Triclinic AgCuAlTe3 from first principles

This crystal was derived from AgCdAlTe3 (Cm; itself a constructed crystal) by replacing Cd by Mn, then replacing Mn by Cu.

How was it computed?
r2SCAN: meta-GGA DFT (our DFT code), gave the structure
PBEsol: plane-wave DFT (our DFT code), relaxed for itself
SevenNet-l3i5: machine-learned potential, relaxed for itself

Computing times, on virtual CPUs of a shared AMD EPYC server
Method | k-points | One run
r2SCAN (our DFT code) | 5×5×5 | 5.3 min on 2 CPUs
PBEsol (our DFT code) | 5×5×5 | 5.9 min on 1 CPU
MS-PBEl (VASP) | 5×5×5 | not given
r2SCAN (our DFT code, second run) | 5×5×5 | 93 s on 2 CPUs
HSE06 (VASP) | 3×3×3 | not given
SevenNet-l3i5 | n/a | under 1 s on 1 CPU
One run is the wall time to compute the 12-atom cell from scratch, at fixed geometry with those k-points, plus any analysis of its bands, orbitals and charges, which differs between methods.

To within 0.02 Å, the relaxed crystal has the higher symmetry Cm. In a test of crystals so near a higher symmetry, about one in twenty had stopped over 1 meV per atom short of its minimum. The density of states is a broadened average over interpolated bands, and can be 20% or more from the value at the Fermi level itself.

Where are the atoms?
The crystal is triclinic (P1). Its 12-atom cell in fractional coordinates:
a, b, c = 7.518, 7.53, 7.558 Å; α, β, γ = 78.76°, 101.03°, 60.32°
Al 0.3446 0.3253 0.9902
Al 0.8446 0.8253 0.4902
Ag 0.0109 0.999 0.9941
Ag 0.5109 0.499 0.4941
Cu 0.6714 0.6694 0.9992
Cu 0.1714 0.1694 0.4992
Te 0.4576 0.1975 0.3698
Te 0.6236 0.3954 0.8859
Te 0.3126 0.0388 0.8632
Te 0.9576 0.6975 0.8698
Te 0.1236 0.8954 0.3859
Te 0.8126 0.5388 0.3632

What does the calculation predict?
Property | r2SCAN | PBEsol | SevenNet-l3i5
Formation energy (eV/atom) | −0.292 | −0.178 | −0.244
Volume per atom (Å³) | 28.60 | 27.79 | 29.68
Bulk modulus (GPa) | n/a | n/a | 41
Density of states within 0.4 eV of E_F (states/eV per atom) | 0.47 | 0.45 | n/a

It has no band gap in r2SCAN.

What is known of its stability?
At 0 K, r2SCAN finds no imaginary vibration at the zone centre.